Relaxed structures: Fm-3m LaSb(100) on I4/mmm TiGa3(101)

4 cells of LaSb(100) on 5 of TiGa3(101), with [01-1] along [10-1]; the film is strained by +2.5% and +1.4% in the plane and −0.3% along its normal. The learned potential PET-MAD placed the film on the substrate, for up to three pairs of terminations. DFT then relaxed up to 6 Å on each side of the interface, with the rest of the substrate held and the rest of the film rigid, and the same atoms of each slab alone.

The interface (60 Ga, 16 La, 16 Sb and 20 Ti atoms), relaxed in r2SCAN+rVV10:
112
Lattice="0 9.4821 0 -9.3769 4.7411 0 0 0 38.4" pbc="T T F"
Ga -5.625 3.679 6.952
Ga -1.874 3.679 6.952
Ga -7.5 8.42 6.952
Ga -3.75 8.42 6.952
Ga -9.376 13.161 6.952
Ga -3.753 2.075 7.595
Ga -0.002 2.075 7.595
Ga -5.628 6.816 7.595
Ga -1.877 6.816 7.595
Ga -7.503 11.557 7.595
Ti -7.503 4.996 8.486
Ti -3.752 4.996 8.486
Ti -0.001 4.996 8.486
Ti -5.628 9.737 8.486
Ti -1.877 9.737 8.486
Ga -5.626 2.988 9.461
Ga -1.876 2.988 9.461
Ga -7.502 7.729 9.461
Ga -3.751 7.729 9.461
Ga 0 7.729 9.461
Ga -9.375 5.736 10.24
Ga -5.624 5.736 10.24
Ga -1.873 5.736 10.24
Ga -7.499 10.477 10.24
Ga -3.749 10.477 10.24
Ga -3.752 3.771 11.108
Ga -0.001 3.771 11.108
Ga -5.627 8.512 11.108
Ga -1.876 8.512 11.108
Ga -7.503 13.253 11.108
Ti -1.875 1.774 11.963
Ti -7.501 6.515 11.963
Ti -3.751 6.515 11.963
Ti 0 6.515 11.963
Ti -5.626 11.256 11.963
Ga -5.626 4.515 12.824
Ga -1.875 4.515 12.824
Ga -7.501 9.256 12.824
Ga -3.751 9.256 12.824
Ga 0 9.256 12.824
Ga -3.751 2.516 13.685
Ga 0 2.516 13.685
Ga -5.626 7.257 13.685
Ga -1.875 7.257 13.685
Ga -7.501 11.998 13.685
Ga -7.503 5.259 14.535
Ga -3.748 5.259 14.541
Ga -0.009 5.272 14.544
Ga -5.62 10.017 14.543
Ga -1.882 10.004 14.539
Ti -5.606 3.264 15.429
Ti -1.884 3.264 15.416
Ti -7.499 8.008 15.379
Ti -3.737 8.002 15.415
Ti -0.01 8.006 15.43
Ga -0.007 1.26 16.244
Ga -5.605 6.006 16.246
Ga -1.888 6.011 16.272
Ga -7.493 10.742 16.255
Ga -3.719 10.751 16.275
Ga -7.494 3.924 17.114
Ga -0.002 4.022 17.081
Ga -5.614 8.768 17.081
Ga -3.753 4.006 17.168
Ga -1.863 8.754 17.16
Ga -7.494 6.667 17.874
Ga -1.813 1.9 18.073
Ga -0.022 6.638 18.071
Ga -3.78 6.653 18.066
Ga -5.581 11.379 18.083
Ti -9.253 4.722 18.847
Ti -7.497 9.502 18.799
Ti -5.734 4.728 18.855
Ti -1.889 4.724 18.876
Ti -3.726 9.461 18.88
Ga -3.647 2.733 19.535
Ga -1.935 7.501 19.532
Ga -9.212 7.601 19.463
Ga -5.77 7.595 19.456
Ga -7.489 12.08 19.511
Sb -7.502 4.421 21.356
La -0.206 6.233 21.617
La -5.412 10.965 21.615
Sb -2.722 4.045 21.701
Sb -7.505 8.456 21.669
Sb -2.917 8.772 21.715
La -0.784 1.581 21.922
La -4.862 6.335 21.944
La -7.503 3.917 24.935
Sb -0.459 6.31 24.917
La -7.506 8.669 24.936
Sb -5.178 11.052 24.917
Sb -0.458 1.54 25.039
La -2.813 3.923 24.973
La -2.817 8.667 24.974
Sb -5.179 6.28 25.05
La -0.467 1.56 28.228
Sb -7.511 3.93 28.181
Sb -2.822 3.93 28.181
La -5.156 6.301 28.228
La -0.467 6.301 28.228
Sb -7.511 8.671 28.181
Sb -2.822 8.671 28.181
La -5.156 11.042 28.228
La -7.503 3.937 31.32
La -2.814 3.937 31.32
La -7.503 8.678 31.32
La -2.814 8.679 31.32
Sb -0.476 1.561 31.486
Sb -5.164 6.302 31.486
Sb -0.476 6.302 31.486
Sb -5.164 11.043 31.486

The strained slab of Fm-3m LaSb(100) alone (16 La and 16 Sb atoms), relaxed in r2SCAN+rVV10:
32
Lattice="0 9.4821 0 -9.3769 4.7411 0 0 0 23.04" pbc="T T F"
Sb -7.504 3.955 6.608
Sb -2.815 3.955 6.608
Sb -7.504 8.696 6.608
Sb -2.815 8.696 6.608
La -0.47 1.585 6.748
La -5.158 6.327 6.748
La -0.47 6.327 6.748
La -5.158 11.068 6.748
Sb -0.469 1.583 9.915
La -7.5 3.952 9.868
La -2.812 3.952 9.868
Sb -5.158 6.324 9.915
Sb -0.469 6.324 9.915
La -7.5 8.694 9.868
La -2.812 8.694 9.868
Sb -5.158 11.065 9.915
Sb -7.504 3.946 13.122
Sb -2.816 3.946 13.122
Sb -7.504 8.687 13.122
Sb -2.816 8.687 13.122
La -0.461 1.577 13.169
La -5.149 6.318 13.169
La -0.461 6.318 13.169
La -5.149 11.059 13.169
La -7.496 3.954 16.261
La -2.808 3.954 16.261
La -7.496 8.695 16.261
La -2.808 8.695 16.261
Sb -0.469 1.578 16.427
Sb -5.158 6.319 16.427
Sb -0.469 6.319 16.427
Sb -5.158 11.06 16.427

The interface (60 Ga, 16 La, 16 Sb and 20 Ti atoms), relaxed in r2SCAN+rVV10:
112
Lattice="0 9.4821 0 -9.3769 4.7411 0 0 0 38.4" pbc="T T F"
Ga -0.001 0.66 6.794
Ga -5.627 5.401 6.794
Ga -1.876 5.401 6.794
Ga -7.503 10.142 6.794
Ga -3.752 10.142 6.794
Ti -3.751 3.54 7.627
Ti 0 3.54 7.627
Ti -5.626 8.281 7.627
Ti -1.876 8.281 7.627
Ti -7.502 13.022 7.627
Ga -1.876 1.606 8.331
Ga -7.502 6.347 8.331
Ga -3.752 6.347 8.331
Ga -0.001 6.347 8.331
Ga -5.627 11.088 8.331
Ga -5.622 4.318 9.323
Ga -1.871 4.318 9.323
Ga -7.497 9.059 9.323
Ga -3.747 9.059 9.323
Ga -9.373 13.8 9.323
Ga -3.748 2.28 10.138
Ga -9.374 7.022 10.138
Ga -5.623 7.021 10.138
Ga -1.873 7.021 10.138
Ga -7.499 11.763 10.138
Ti -7.502 5.028 11.044
Ti -3.751 5.028 11.044
Ti 0 5.028 11.044
Ti -5.626 9.769 11.044
Ti -1.875 9.769 11.044
Ga -5.626 3.032 11.88
Ga -1.875 3.032 11.88
Ga -7.501 7.773 11.88
Ga -3.751 7.773 11.88
Ga 0 7.773 11.88
Ga 0 1.032 12.741
Ga -5.626 5.773 12.741
Ga -1.875 5.773 12.741
Ga -7.501 10.514 12.741
Ga -3.751 10.514 12.741
Ga -3.751 3.773 13.603
Ga 0 3.773 13.603
Ga -5.626 8.514 13.603
Ga -1.875 8.514 13.603
Ga -7.501 13.255 13.603
Ti -1.885 1.768 14.479
Ti -7.512 6.527 14.473
Ti -3.747 6.531 14.489
Ti -5.611 11.249 14.476
Ti -9.362 11.265 14.472
Ga -5.625 4.516 15.342
Ga -1.874 4.512 15.344
Ga -7.48 9.241 15.318
Ga -3.75 9.238 15.317
Ga -0.023 9.242 15.316
Ga -3.75 2.51 16.221
Ga -0.045 2.534 16.19
Ga -5.651 7.273 16.215
Ga -1.839 7.269 16.219
Ga -7.452 12.006 16.183
Ga -7.541 5.287 16.958
Ga -3.753 5.272 16.962
Ga -9.337 10.022 16.966
Ga -5.604 9.98 17.071
Ga -1.896 9.983 17.078
Ti -7.631 8.01 17.947
Ti -3.741 7.976 17.945
Ti -9.22 12.746 17.947
Ti -5.598 3.302 17.956
Ti -1.923 3.303 17.97
Ga -0.094 1.369 18.769
Ga -5.676 6.308 18.792
Ga -1.807 6.291 18.798
Ga -7.402 10.834 18.761
Ga -3.739 10.77 18.771
Ga -7.469 4.719 19.522
Ga -0.024 4.679 19.525
Ga -3.755 4.865 19.512
Ga -5.657 8.947 19.568
Ga -1.797 8.904 19.57
La -3.745 2.654 21.798
La -8.363 7.374 21.772
La -3.745 7.373 21.797
La -8.502 12.124 21.762
Sb -6.139 4.981 21.956
Sb -1.342 4.988 21.954
Sb -6.068 9.797 22.021
Sb -1.429 9.795 22.019
Sb -3.741 2.625 25.102
La -6.103 4.981 25.143
La -1.379 4.982 25.142
Sb -8.431 7.35 25.099
Sb -3.742 7.337 25.1
Sb -8.429 12.091 25.096
La -6.078 9.722 25.16
La -1.403 9.718 25.158
Sb -6.093 4.976 28.35
Sb -1.404 4.976 28.35
Sb -6.093 9.717 28.35
Sb -1.404 9.717 28.35
La -3.737 2.606 28.397
La -8.426 7.348 28.397
La -3.737 7.348 28.397
La -8.426 12.088 28.397
La -6.084 4.984 31.488
La -1.396 4.984 31.488
La -6.084 9.725 31.488
La -1.396 9.725 31.488
Sb -3.746 2.608 31.654
Sb -8.435 7.348 31.654
Sb -3.746 7.349 31.654
Sb -8.435 12.09 31.654
